Relaxed structures from a DFT study of one H2 molecule in amorphous ZrO2

They can include metastable forms, forms that only their symmetry keeps from distorting, and reference structures, such as a clean host or a free molecule. Many lattices were held, and may come from another functional. Learned potentials proposed many of the starting structures, and made any amorphous part.

A cell of the film with one added H2 (2 H, 72 O and 36 Zr atoms), relaxed in r2SCAN+rVV10:
110
Lattice="11.0391 -0.1077 0.1213 -0.1052 10.7822 0.0279 0.1221 0.0259 10.953" pbc="T T T"
Zr 2.392 5.238 0.232
O 8.148 1.589 0.531
Zr 7.875 3.703 0.488
O 10.972 1.465 0.621
O 2.502 3.323 0.593
O 5.768 2.846 0.76
O 6.064 0.035 0.989
O 8.938 8.234 0.973
O 0.717 5.46 1.331
Zr 5.468 6.19 1.313
Zr 10.684 7.284 1.539
O 1.915 10.076 1.522
Zr 1.666 1.437 1.638
O 9.548 3.517 1.63
Zr 7.298 9.249 1.604
O 3.834 1.214 1.723
O 3.435 6.189 1.74
Zr 4.049 9.824 1.674
O 7.208 5.186 1.779
O 5.465 8.255 1.837
Zr 9.488 1.462 2.197
Zr 5.865 1.573 2.395
O 1.353 7.705 2.42
O 9.566 6.089 2.697
O 8.327 10.54 2.714
O 0.091 0.601 2.901
O 1.508 3.033 2.979
Zr 10.777 4.385 3.027
O 7.608 2.3 3.054
O 10.362 8.729 3.174
O 3.425 8.724 3.342
O 7.551 8.128 3.374
O 5.398 10.361 3.395
O 5.657 6.319 3.461
Zr 2.588 6.544 3.575
Zr 1.219 9.455 3.598
Zr 7.859 6.135 3.884
O 10.128 2.633 3.97
O 3.609 4.669 4.061
O 2.181 0.726 4.213
O 4.855 1.901 4.169
O 0.876 5.565 4.192
Zr 5.401 8.258 4.208
Zr 2.994 2.786 4.466
Zr 8.998 9.491 4.519
O 6.821 4.435 4.703
O 9.368 4.876 4.826
Zr 8.252 3.013 4.906
O 1.546 7.886 5.03
O 9.044 0.82 5.098
Zr 0.244 1.392 5.051
O 3.922 6.942 5.13
O 6.858 9.558 5.301
O -0.006 10.038 5.29
Zr 5.43 0.258 5.397
O 9.146 7.491 5.424
Zr 5.1 5.233 5.519
O 6.479 6.97 5.688
Zr 10.842 6.313 5.829
O 1.529 2.872 5.869
O 6.743 1.748 6.034
O 4.403 9.237 6.099
O 4.065 3.496 6.29
O 1.66 5.757 6.647
H 2.019 10.741 6.613
O 8.954 2.989 6.806
Zr 2.806 7.587 6.772
O 8.871 9.64 6.798
Zr 7.268 8.294 7.035
H 1.898 0.425 7.127
O 4.404 0.826 7.066
Zr 8.439 0.916 7.161
O 10.656 0.976 7.181
O 0.684 7.929 7.323
O 6.291 4.491 7.421
O 4.066 5.968 7.498
Zr 2.395 4.108 7.579
O 10.134 5.513 7.638
Zr 10.728 9.656 7.64
Zr 5.448 2.503 7.709
O 6.684 10.346 7.875
Zr 8.443 4.352 8.247
O 7.703 6.611 8.246
O 5.588 8.049 8.286
O 2.813 9.009 8.358
Zr 4.675 9.892 8.424
O 7.272 2.222 8.596
O 1.179 2.949 8.607
O 3.999 3.337 8.91
Zr 5.67 5.986 8.91
O 9.753 8.294 8.868
Zr 0.155 6.699 8.98
O 9.134 0.525 9.073
O 0.531 10.582 9.184
O 1.813 5.537 9.295
O 5.23 0.959 9.476
Zr 10.834 1.728 9.515
O 9.476 3.366 9.703
O 7.185 4.68 9.867
Zr 7.266 0.604 10.042
Zr 8.372 7.543 10.116
Zr 1.98 9.699 10.274
O 7.509 9.457 10.42
O 2.544 0.979 10.516
O 4.534 5.428 10.545
O 9.829 6.17 10.532
O 0.963 7.944 10.583
O 4.013 9.466 10.586
Zr 4.105 2.269 10.665
O 6.473 7.053 10.659

A cell of the film with one added H2 (2 H, 72 O and 36 Zr atoms), relaxed in r2SCAN+rVV10:
110
Lattice="11.0391 -0.1077 0.1213 -0.1052 10.7822 0.0279 0.1221 0.0259 10.953" pbc="T T T"
Zr 2.388 5.271 0.227
H 10.323 9.742 0.283
O 8.135 1.593 0.538
Zr 7.893 3.712 0.466
O 10.982 1.554 0.617
O 2.507 3.352 0.594
O 5.777 2.856 0.74
O 6.054 0.024 0.961
H 10.568 9.887 0.978
O 8.809 8.034 1.052
O 0.716 5.45 1.343
Zr 5.475 6.187 1.308
Zr 10.675 7.258 1.541
O 1.923 10.092 1.528
Zr 1.668 1.462 1.619
Zr 7.286 9.231 1.607
O 3.839 1.224 1.714
O 9.521 3.526 1.658
O 3.44 6.207 1.735
Zr 4.044 9.831 1.664
O 7.211 5.185 1.762
O 5.453 8.256 1.843
Zr 9.486 1.464 2.197
Zr 5.872 1.575 2.368
O 1.344 7.705 2.424
O 9.59 6.072 2.733
O 8.355 10.519 2.69
O 0.112 0.606 2.881
O 1.519 3.032 2.985
Zr 10.789 4.365 3.043
O 7.608 2.26 3.084
O 10.363 8.741 3.158
O 3.42 8.744 3.341
O 7.53 8.139 3.405
O 5.403 10.37 3.375
O 5.666 6.317 3.462
Zr 2.585 6.545 3.57
Zr 1.224 9.457 3.606
Zr 7.877 6.144 3.902
O 10.127 2.611 3.977
O 4.86 1.916 4.145
O 3.61 4.675 4.059
O 0.885 5.557 4.196
Zr 5.401 8.265 4.201
O 2.181 0.722 4.275
Zr 2.996 2.787 4.475
Zr 8.999 9.471 4.524
O 6.837 4.443 4.714
O 9.378 4.853 4.849
Zr 8.255 3.004 4.912
O 1.554 7.883 5.026
O 9.057 0.786 5.119
Zr 0.256 1.378 5.068
O 3.918 6.952 5.124
O 6.865 9.604 5.295
O 0.008 10.022 5.31
Zr 5.413 0.28 5.372
O 9.173 7.469 5.362
Zr 5.101 5.242 5.508
O 6.461 6.987 5.691
Zr 10.837 6.298 5.829
O 1.532 2.881 5.875
O 6.741 1.742 6.041
O 4.452 9.237 6.098
O 4.082 3.501 6.28
O 1.666 5.758 6.642
O 8.966 2.955 6.814
Zr 2.791 7.587 6.763
O 8.854 9.586 6.853
O 4.368 0.842 7.04
Zr 7.148 8.352 7.048
Zr 8.438 0.895 7.165
O 10.694 0.944 7.182
O 0.644 7.899 7.3
O 6.304 4.499 7.434
O 4.067 5.966 7.484
Zr 2.406 4.115 7.569
O 10.116 5.508 7.641
Zr 5.449 2.505 7.705
Zr 10.717 9.628 7.667
O 6.657 10.367 7.909
Zr 8.447 4.341 8.234
O 7.682 6.701 8.226
O 5.497 8.074 8.307
O 2.742 9.076 8.299
Zr 4.605 9.937 8.407
O 7.268 2.232 8.61
O 1.166 2.994 8.606
O 3.998 3.341 8.895
Zr 5.656 6.005 8.911
Zr 0.162 6.687 8.988
O 9.839 8.309 9.008
O 9.14 0.537 9.072
O 0.556 10.61 9.161
O 1.842 5.543 9.279
O 5.215 0.975 9.467
Zr 10.856 1.741 9.501
O 9.468 3.363 9.7
O 7.232 4.758 9.862
Zr 7.261 0.592 10.04
Zr 8.361 7.491 10.123
Zr 1.952 9.7 10.292
O 7.598 9.459 10.442
O 2.536 1.001 10.517
O 4.543 5.404 10.545
O 9.845 6.13 10.53
O 6.423 7.091 10.645
O 1.037 7.878 10.593
O 3.975 9.476 10.559
Zr 4.101 2.298 10.66

A cell of the film with one added H2 (2 H, 72 O and 36 Zr atoms), relaxed in r2SCAN+rVV10:
110
Lattice="11.0391 -0.1077 0.1213 -0.1052 10.7822 0.0279 0.1221 0.0259 10.953" pbc="T T T"
Zr 2.404 5.251 0.245
Zr 7.908 3.679 0.447
O 8.242 1.538 0.518
O 11 1.471 0.621
O 5.897 2.67 0.568
O 2.526 3.332 0.601
O 6.066 0.016 0.99
O 8.948 8.239 0.968
O 0.729 5.459 1.346
Zr 5.483 6.187 1.326
O 1.926 10.096 1.528
Zr 1.678 1.458 1.627
O 9.556 3.505 1.635
Zr 10.684 7.283 1.553
Zr 7.313 9.252 1.596
O 3.848 1.23 1.704
O 7.211 5.151 1.735
O 3.434 6.232 1.741
Zr 4.054 9.818 1.659
O 5.473 8.264 1.851
H 5.03 3.917 2.026
Zr 9.506 1.445 2.198
Zr 5.854 1.563 2.39
O 1.354 7.724 2.427
H 4.639 4.179 2.63
O 9.561 6.08 2.7
O 8.343 10.529 2.724
O 0.124 0.602 2.91
O 7.6 2.282 3.044
O 1.522 3.032 2.996
Zr 10.776 4.375 3.036
O 10.369 8.739 3.179
O 3.431 8.75 3.348
O 7.556 8.121 3.365
O 5.399 10.387 3.387
O 5.669 6.313 3.467
Zr 2.579 6.559 3.581
Zr 1.224 9.472 3.609
Zr 7.877 6.139 3.914
O 10.126 2.62 3.977
O 3.572 4.69 4.112
O 4.845 1.913 4.166
O 0.866 5.577 4.191
Zr 5.409 8.263 4.192
O 2.182 0.731 4.294
Zr 2.978 2.772 4.509
Zr 8.998 9.473 4.528
O 6.82 4.436 4.717
O 9.369 4.857 4.836
Zr 8.244 3.001 4.899
O 1.556 7.892 5.034
O 9.051 0.798 5.117
Zr 0.241 1.384 5.078
O 3.926 6.963 5.13
O 6.869 9.571 5.27
O 0.009 10.03 5.322
Zr 5.42 0.267 5.392
O 9.165 7.465 5.378
Zr 5.096 5.25 5.541
O 6.471 6.982 5.687
Zr 10.843 6.306 5.842
O 1.514 2.88 5.901
O 6.734 1.754 6.027
O 4.456 9.229 6.117
O 4.064 3.507 6.299
O 1.672 5.754 6.646
O 8.954 2.964 6.802
Zr 2.795 7.589 6.771
O 8.852 9.599 6.833
O 4.348 0.848 7.026
Zr 7.167 8.341 7.044
Zr 8.424 0.901 7.163
O 10.689 0.949 7.197
O 0.659 7.899 7.313
O 6.292 4.503 7.428
O 4.073 5.978 7.502
Zr 2.387 4.111 7.593
Zr 5.435 2.501 7.693
O 10.127 5.508 7.651
Zr 10.714 9.632 7.659
O 6.633 10.372 7.827
Zr 8.441 4.35 8.226
O 7.684 6.68 8.234
O 5.526 8.065 8.322
O 2.745 9.082 8.306
Zr 4.624 9.92 8.401
O 7.254 2.229 8.595
O 1.151 2.986 8.637
O 3.992 3.34 8.899
Zr 5.671 5.997 8.928
O 9.803 8.291 8.934
Zr 0.152 6.696 9.005
O 9.11 0.53 9.059
O 0.514 10.586 9.192
O 1.84 5.56 9.305
O 5.198 0.945 9.438
Zr 10.829 1.716 9.51
O 9.465 3.363 9.691
O 7.227 4.727 9.852
Zr 7.243 0.64 10.067
Zr 8.369 7.54 10.118
Zr 1.963 9.711 10.281
O 7.511 9.473 10.404
O 2.547 0.986 10.505
O 9.828 6.162 10.548
Zr 4.109 2.268 10.637
O 4.566 5.38 10.574
O 0.977 7.939 10.601
O 3.987 9.454 10.571
O 6.461 7.07 10.669

A cell of the film with one added H2 (2 H, 72 O and 36 Zr atoms), relaxed in r2SCAN+rVV10:
110
Lattice="11.0391 -0.1077 0.1213 -0.1052 10.7822 0.0279 0.1221 0.0259 10.953" pbc="T T T"
Zr 2.415 5.252 0.237
O 8.176 1.563 0.526
Zr 7.923 3.689 0.478
O 10.973 1.434 0.608
O 2.464 3.329 0.598
O 5.834 2.812 0.74
O 6.072 0.024 0.977
O 8.908 8.19 0.979
Zr 5.493 6.136 1.339
O 0.754 5.467 1.351
Zr 10.685 7.288 1.543
O 1.929 10.101 1.513
Zr 1.68 1.46 1.592
O 9.585 3.498 1.626
Zr 7.301 9.243 1.6
O 3.854 1.238 1.704
O 3.454 6.248 1.708
Zr 4.059 9.835 1.663
O 7.242 5.163 1.779
O 5.47 8.252 1.839
Zr 9.511 1.44 2.199
Zr 5.885 1.563 2.388
O 1.354 7.727 2.422
O 9.587 6.077 2.706
O 8.336 10.533 2.715
O 0.132 0.604 2.908
O 1.522 3.024 2.982
Zr 10.798 4.37 3.037
O 7.626 2.295 3.054
O 10.366 8.752 3.158
O 3.428 8.746 3.336
O 7.553 8.13 3.379
O 5.399 10.372 3.381
O 5.681 6.306 3.467
Zr 2.588 6.557 3.558
Zr 1.222 9.474 3.604
Zr 7.899 6.144 3.917
O 10.139 2.615 3.974
O 3.621 4.677 4.031
O 4.862 1.914 4.151
O 0.895 5.564 4.193
Zr 5.409 8.262 4.188
O 2.192 0.72 4.305
Zr 2.999 2.789 4.465
Zr 8.996 9.47 4.528
O 6.851 4.449 4.739
O 9.397 4.851 4.834
Zr 8.264 3.001 4.902
O 1.559 7.889 5.028
O 9.055 0.794 5.113
Zr 0.261 1.379 5.072
O 3.92 6.948 5.119
O 6.857 9.587 5.283
O 0.001 10.019 5.318
Zr 5.403 0.268 5.382
O 9.189 7.459 5.353
Zr 5.101 5.243 5.509
O 6.465 6.99 5.689
Zr 10.854 6.297 5.838
O 1.529 2.894 5.87
O 6.734 1.745 6.028
O 4.443 9.226 6.091
O 4.077 3.511 6.265
O 1.673 5.769 6.65
O 8.965 2.956 6.807
Zr 2.8 7.612 6.756
O 8.833 9.589 6.832
O 4.355 0.843 7.039
Zr 7.124 8.348 7.06
Zr 8.425 0.897 7.154
O 10.69 0.939 7.19
O 0.659 7.908 7.319
O 6.29 4.495 7.457
O 4.066 5.976 7.504
Zr 2.383 4.101 7.56
Zr 5.442 2.498 7.694
O 10.113 5.514 7.652
Zr 10.691 9.619 7.662
O 6.631 10.386 7.87
Zr 8.446 4.333 8.238
O 7.636 6.679 8.239
O 5.491 8.081 8.321
O 2.739 9.129 8.289
Zr 4.613 9.956 8.427
O 7.265 2.236 8.6
O 1.14 2.982 8.595
O 3.963 3.324 8.855
Zr 5.644 5.963 8.943
O 9.767 8.268 8.937
Zr 0.146 6.698 9.008
O 9.114 0.516 9.055
O 0.498 10.585 9.186
O 1.811 5.527 9.308
O 5.215 1.011 9.477
Zr 10.837 1.718 9.491
O 9.475 3.348 9.698
H 3.377 7.061 9.721
O 7.264 4.745 9.877
Zr 7.256 0.602 10.044
Zr 8.341 7.494 10.12
H 3.75 7.531 10.178
Zr 1.954 9.761 10.276
O 7.504 9.435 10.404
O 2.554 1.031 10.496
O 4.632 5.127 10.648
O 9.832 6.15 10.557
O 0.957 7.973 10.585
O 4 9.527 10.556
Zr 4.138 2.383 10.669
O 6.384 7.045 10.653

A cell of the film with one added H2 (2 H, 72 O and 36 Zr atoms), relaxed in r2SCAN+rVV10:
110
Lattice="11.2034 0.2248 0.1488 0.2225 10.8164 -0.2101 0.1479 -0.2102 11.0925" pbc="T T T"
Zr 3.066 7.937 0.088
O 1.178 3.807 0.33
O 2.55 1.555 0.376
Zr 0.264 2.049 0.521
Zr 3.274 3.737 0.51
O 5.28 4.516 0.453
H 4.859 1.311 0.598
O 9.256 0.965 0.743
Zr 0.662 5.754 0.694
O 6.861 7.386 0.697
O 6.82 9.999 0.745
Zr 8.429 3.247 0.903
O 9.693 5.453 0.863
H 5.284 0.992 1.135
O 10.806 9.927 1.432
O 2.714 5.458 1.455
O 1.591 7.658 1.622
O 4.391 7.551 1.722
Zr 5.813 5.885 1.762
O 9.135 7.838 1.901
O 10.079 2.902 2.06
O 7.536 4.667 2.102
Zr 3.201 1.024 2.318
O 0.844 1.11 2.387
O 3.703 3.041 2.394
Zr 7.338 8.832 2.364
Zr 9.685 0.799 2.748
O 7.764 1.842 2.709
O 11.188 6.226 2.8
Zr 11.073 8.481 2.807
O 2.938 10.009 2.782
Zr 9.01 5.93 2.878
Zr 2.855 6.775 3.145
O 5.061 0.449 3.239
O 7.113 6.849 3.224
O 8.428 10.262 3.404
O 4.718 5.526 3.45
O 10.95 10.174 3.934
O 6.175 8.891 4.106
Zr 4.325 9.78 4.233
Zr 6.747 1.241 4.278
O 2.723 1.663 4.272
O 2.151 5.128 4.258
O 1.282 7.686 4.3
O 9.8 7.727 4.383
Zr 0.925 0.607 4.475
Zr 3.662 3.687 4.511
O 9.691 4.936 4.529
O 10.267 1.801 4.567
O 3.887 7.793 4.633
O 5.48 2.836 4.779
Zr 0.252 5.824 4.843
Zr 5.744 6.855 4.909
O 7.821 2.661 5.44
Zr 9.262 9.506 5.442
O 2.514 10.103 5.368
O 7.205 5.638 5.632
Zr 9.7 3.302 5.796
O 4.654 5.138 5.95
O 4.798 0.229 5.975
O 0.297 4.125 6.05
O 7.484 0.06 6.066
O 0.988 1.472 6.319
Zr 6.42 3.896 6.372
O 3.244 2.907 6.466
Zr 1.43 8.625 6.518
O 10.898 10.202 6.488
O 0.422 6.78 6.591
O 8.52 8.198 6.686
Zr 2.969 0.879 6.871
O 5.747 7.419 6.903
O 8.47 4.416 7.317
Zr 1.556 3.49 7.54
Zr 7.844 6.555 7.5
Zr 6.095 0.311 7.598
O 2.787 7.693 7.617
O 10.181 2.557 7.762
O 2.521 5.206 7.839
Zr 4.267 6.284 7.849
O 1.979 10.277 7.794
O 6.358 2.265 7.896
O 5.986 4.945 8.21
Zr 11.108 0.793 8.25
O 4.181 0.348 8.48
O 0.301 8.463 8.458
O 1.829 1.812 8.643
Zr 0.833 6.49 8.649
O 9.604 6.255 8.822
Zr 9.617 4.121 9.044
O 0.363 4.471 8.985
O 6.8 10.052 9.035
O 9.468 0.047 9.236
O 7.32 7.227 9.293
Zr 6.085 3.5 9.682
O 4.15 3.139 9.768
O 4.673 7.069 9.79
Zr 2.67 -0.085 9.887
O 0.512 0.329 10.181
O 7.972 4.478 10.283
O 2.142 6.247 10.259
Zr 6.131 8.504 10.306
Zr 10.98 9.463 10.432
O 10.093 2.832 10.541
O 1.917 9.082 10.494
Zr 7.978 0.067 10.604
O 8.995 8.871 10.551
O 4.346 9.524 10.647
O 7.188 1.98 10.711
Zr 8.91 6.835 10.737
O 11.019 7.253 10.787

A cell of the film with one added H2 (2 H, 72 O and 36 Zr atoms), relaxed in r2SCAN+rVV10:
110
Lattice="11.2034 0.2248 0.1488 0.2225 10.8164 -0.2101 0.1479 -0.2102 11.0925" pbc="T T T"
Zr 3.064 7.955 0.091
O 1.181 3.792 0.312
O 2.619 1.55 0.381
O 5.264 4.539 0.445
Zr 0.259 2.043 0.508
Zr 3.277 3.729 0.517
O 9.244 0.951 0.738
Zr 0.667 5.746 0.703
O 6.859 7.387 0.698
O 6.81 10 0.735
Zr 8.408 3.237 0.903
O 9.698 5.452 0.867
O 10.798 9.913 1.425
O 2.673 5.413 1.52
O 1.595 7.656 1.621
O 4.381 7.535 1.718
Zr 5.816 5.886 1.765
O 9.133 7.838 1.899
O 10.068 2.884 2.046
O 7.536 4.668 2.102
Zr 3.196 1.012 2.331
O 0.832 1.065 2.354
O 3.751 3.02 2.388
Zr 7.337 8.836 2.354
Zr 9.686 0.789 2.739
O 7.77 1.85 2.711
O 11.185 6.24 2.809
Zr 11.073 8.479 2.807
O 2.936 9.991 2.787
Zr 9.009 5.934 2.883
H 0.385 3.363 3.134
O 5.052 0.454 3.199
Zr 2.855 6.786 3.155
O 7.116 6.854 3.226
H 1.047 3.652 3.325
O 8.423 10.265 3.395
O 4.728 5.529 3.456
O 10.941 10.174 3.931
O 6.177 8.898 4.098
Zr 4.33 9.78 4.23
Zr 6.744 1.244 4.263
O 2.708 1.667 4.26
O 2.201 5.188 4.342
O 1.276 7.701 4.308
O 9.793 7.731 4.385
Zr 0.918 0.602 4.474
Zr 3.681 3.696 4.513
O 9.685 4.941 4.537
O 10.266 1.8 4.558
O 3.894 7.8 4.644
O 5.486 2.837 4.783
Zr 0.256 5.827 4.854
Zr 5.749 6.856 4.912
O 7.824 2.657 5.44
Zr 9.26 9.505 5.439
O 2.513 10.105 5.368
O 7.212 5.643 5.638
Zr 9.702 3.299 5.798
O 4.798 0.241 5.96
O 4.67 5.133 5.954
O 7.48 0.059 6.056
O 0.294 4.129 6.062
O 0.982 1.472 6.315
Zr 6.431 3.897 6.378
O 3.243 2.907 6.457
Zr 1.428 8.624 6.52
O 10.898 10.202 6.485
O 0.416 6.78 6.6
O 8.52 8.205 6.692
Zr 2.964 0.879 6.867
O 5.747 7.423 6.906
O 8.473 4.414 7.317
Zr 1.562 3.494 7.543
Zr 7.851 6.558 7.504
Zr 6.097 0.309 7.589
O 2.775 7.685 7.631
O 10.178 2.554 7.764
O 2.531 5.205 7.847
O 1.978 10.277 7.794
O 6.363 2.261 7.902
Zr 4.275 6.284 7.853
O 5.989 4.944 8.216
Zr 11.105 0.79 8.251
O 4.183 0.341 8.468
O 0.297 8.462 8.458
O 1.833 1.812 8.639
Zr 0.854 6.495 8.661
O 9.597 6.251 8.829
Zr 9.618 4.12 9.046
O 0.365 4.476 8.985
O 6.802 10.045 9.021
O 9.466 0.049 9.243
O 7.317 7.217 9.298
Zr 6.069 3.493 9.686
O 4.133 3.163 9.758
O 4.667 7.088 9.784
Zr 2.686 -0.081 9.886
O 0.521 0.332 10.182
O 7.967 4.45 10.286
O 2.159 6.234 10.284
Zr 6.133 8.505 10.299
Zr 10.972 9.467 10.428
O 10.08 2.82 10.54
O 8.989 8.869 10.549
O 1.917 9.086 10.483
Zr 7.954 0.067 10.613
Zr 8.915 6.837 10.741
O 4.352 9.54 10.662
O 7.13 1.965 10.757
O 11.028 7.253 10.786

A cell of the film with one added H2 (2 H, 72 O and 36 Zr atoms), relaxed in r2SCAN+rVV10:
110
Lattice="11.2034 0.2248 0.1488 0.2225 10.8164 -0.2101 0.1479 -0.2102 11.0925" pbc="T T T"
Zr 3.088 7.956 0.074
O 1.204 3.803 0.321
O 2.628 1.549 0.379
O 5.268 4.567 0.404
Zr 0.288 2.051 0.518
Zr 3.3 3.731 0.501
O 9.265 0.986 0.74
Zr 0.692 5.759 0.693
O 6.886 7.401 0.687
O 6.84 10.004 0.738
Zr 8.447 3.262 0.827
O 9.741 5.449 0.836
O 10.81 9.939 1.423
O 2.724 5.445 1.466
O 1.613 7.659 1.606
Zr 5.832 5.9 1.732
O 4.404 7.565 1.708
O 9.165 7.814 1.887
O 10.083 2.922 2.03
O 7.549 4.725 1.971
Zr 3.203 1.025 2.329
O 0.861 1.132 2.37
O 3.783 3.026 2.362
Zr 7.367 8.833 2.354
Zr 9.684 0.803 2.747
O 7.757 1.778 2.736
O 11.208 6.229 2.803
Zr 11.105 8.505 2.802
O 2.924 10.01 2.793
Zr 9.049 5.938 2.875
Zr 2.886 6.784 3.124
O 5.047 0.447 3.196
O 7.153 6.843 3.224
O 4.751 5.532 3.428
O 8.459 10.24 3.408
H 8.936 3.498 3.506
H 8.286 3.665 3.826
O 10.976 10.212 3.923
O 6.188 8.895 4.072
O 2.2 5.137 4.243
Zr 4.335 9.772 4.217
Zr 6.729 1.194 4.301
O 2.72 1.706 4.252
O 1.319 7.712 4.286
O 9.835 7.8 4.354
Zr 0.932 0.642 4.481
Zr 3.697 3.698 4.486
O 10.293 1.86 4.554
O 3.917 7.789 4.628
O 5.527 2.861 4.734
O 9.725 5.165 4.686
Zr 0.323 5.86 4.859
Zr 5.771 6.842 4.893
Zr 9.3 9.505 5.439
O 2.544 10.123 5.369
O 7.807 2.557 5.565
O 7.204 5.59 5.617
Zr 9.678 3.373 5.774
O 4.833 0.256 5.937
O 4.662 5.146 5.934
O 7.705 10.81 5.857
O 0.345 4.105 6.019
O 1.03 1.484 6.324
Zr 6.41 3.872 6.389
O 3.302 2.909 6.458
Zr 1.463 8.653 6.53
O 10.932 10.23 6.485
O 0.472 6.801 6.603
O 8.577 8.168 6.673
Zr 2.999 0.885 6.866
O 5.795 7.413 6.886
O 8.476 4.426 7.315
Zr 1.598 3.498 7.518
Zr 7.865 6.551 7.484
Zr 6.12 0.294 7.593
O 2.834 7.724 7.614
O 10.196 2.577 7.713
O 2.549 5.226 7.822
Zr 4.291 6.298 7.834
O 1.994 10.296 7.798
O 6.359 2.243 7.922
Zr 11.127 0.823 8.249
O 5.978 4.931 8.208
O 4.206 0.313 8.457
O 0.328 8.472 8.457
O 1.86 1.827 8.638
Zr 0.86 6.495 8.654
O 9.636 6.256 8.815
Zr 9.653 4.127 9.016
O 0.401 4.472 8.963
O 6.834 10.043 9.027
O 9.493 0.06 9.247
O 7.348 7.216 9.286
Zr 6.08 3.484 9.676
O 4.152 3.116 9.755
O 4.694 7.091 9.774
Zr 2.708 -0.075 9.886
O 0.544 0.344 10.183
O 8 4.44 10.244
O 2.174 6.249 10.257
Zr 6.158 8.505 10.295
Zr 10.999 9.478 10.417
O 10.121 2.819 10.501
O 1.941 9.098 10.487
Zr 7.979 0.068 10.621
O 9.017 8.875 10.55
Zr 8.943 6.84 10.729
O 4.377 9.542 10.654
O 7.152 1.969 10.754
O 11.049 7.264 10.779
